Relaxed point defects in TiOsSi (Ima2)

Each is one defect in a periodic cell, named by the atoms that it adds and removes. Nearby atoms may have rearranged, and its site needn't be the most stable one. Unless it was free, the lattice is the bulk crystal's, which may come from another functional.

One Ti vacancy (Os24Si24Ti23), relaxed in r2SCAN:
71
Lattice="7.0915 0 -6.4713 14.1829 0 0 0 -11.1627 0" pbc="T T T"
Ti 12.409 -0.019 -6.459
Ti 19.502 -0.019 -6.459
Si 15.956 -5.84 -6.054
Si 7.186 -9.398 -6
Si 10.542 -9.398 -6
Si 8.864 -5.872 -5.995
Si 7.258 -1.763 -5.998
Si 10.47 -1.763 -5.998
Si 14.158 -9.295 -5.941
Si 17.754 -9.295 -5.941
Si 14.235 -1.852 -5.935
Si 17.677 -1.852 -5.935
Si 12.399 -5.186 -5.799
Si 19.512 -5.186 -5.799
Os 6.86 -7.007 -5.137
Os 10.868 -7.007 -5.137
Os 13.971 -6.992 -5.142
Os 17.94 -6.992 -5.142
Os 14.443 -4.16 -5.127
Os 17.469 -4.16 -5.127
Os 7.363 -4.129 -5.132
Os 10.365 -4.129 -5.132
Os 14.403 -11.158 -4.326
Os 17.508 -11.158 -4.326
Os 7.212 -0.006 -4.344
Os 10.516 -0.006 -4.344
Ti 8.864 -8.655 -4.158
Ti 5.346 -2.465 -4.206
Ti 12.383 -2.465 -4.206
Ti 5.351 -9.002 -4.089
Ti 12.378 -9.002 -4.089
Ti 15.956 -8.782 -4.104
Ti 15.956 -2.218 -3.957
Ti 8.864 -2.22 -3.941
Ti 15.956 -5.623 -3.266
Ti 5.323 -5.52 -3.267
Ti 12.406 -5.52 -3.267
Ti 8.864 -5.603 -3.228
Si 5.347 -0.274 -2.79
Si 12.382 -0.274 -2.79
Si 7.03 -7.45 -2.711
Si 10.699 -7.45 -2.711
Si 3.609 -7.443 -2.738
Si 14.12 -7.443 -2.738
Si 3.516 -3.726 -2.743
Si 7.118 -3.713 -2.72
Si 10.611 -3.713 -2.72
Si 14.212 -3.726 -2.743
Si 8.864 -10.804 -2.613
Si 15.956 -10.791 -2.274
Os 3.846 -9.727 -1.916
Os 6.855 -9.733 -1.871
Os 10.874 -9.733 -1.871
Os 13.882 -9.727 -1.916
Os 3.389 -1.445 -1.929
Os 7.325 -1.422 -1.874
Os 10.404 -1.422 -1.874
Os 14.339 -1.445 -1.929
Os 3.721 -5.585 -1.127
Os 6.895 -5.583 -1.129
Os 10.834 -5.583 -1.129
Os 14.007 -5.585 -1.127
Ti 1.773 -8.028 -0.973
Ti 8.864 -8.031 -0.926
Ti 1.773 -3.461 -0.862
Ti 5.293 -3.07 -0.919
Ti 12.436 -3.07 -0.919
Ti 8.864 -3.411 -0.82
Ti 5.295 -7.853 -0.711
Ti 12.433 -7.853 -0.711
Ti 8.864 -11.087 -0.018
